Relaxed point defects in ErCuW2O8 (P-1)

Each is one defect in a periodic cell, named by the atoms that it adds and removes. Nearby atoms may have rearranged, and its site needn't be the most stable one. Unless it was free, the lattice is the bulk crystal's, which may come from another functional.

One interstitial O atom (Cu2Er2O17W4, net moment 2 μB), relaxed in r2SCAN with the lattice free:
25
Lattice="2.6966 5.3919 -0.286 -2.8459 2.9748 5.3157 7.566 3.0227 5.0039" pbc="T T T"
Er -0.004 0.161 0.223
W 2.866 2.221 1.601
Cu 5.16 4.241 2.435
O 1.663 3.1 2.644
O 3.975 5.778 2.557
W 2.364 6.456 3.257
O 3.679 2.123 3.456
O 6.808 4.814 3.728
O 1.838 5.132 4.287
O 2.955 7.62 4.445
O 8.596 6.99 4.531
Er 2.284 3.064 4.912
O 4.203 4.077 5.462
O -1.033 4.472 5.693
O 5.039 6.596 5.903
O 0.871 6.664 6.298
O 4.013 9.169 6.585
O 8.765 8.635 6.699
W 4.905 5.073 6.772
O 6.968 5.309 6.798
Cu 7.704 7.073 6.943
O 3.219 5.534 7.587
O 6.332 8.293 7.65
W 5.002 9.184 8.434
O 8.144 10.457 8.427
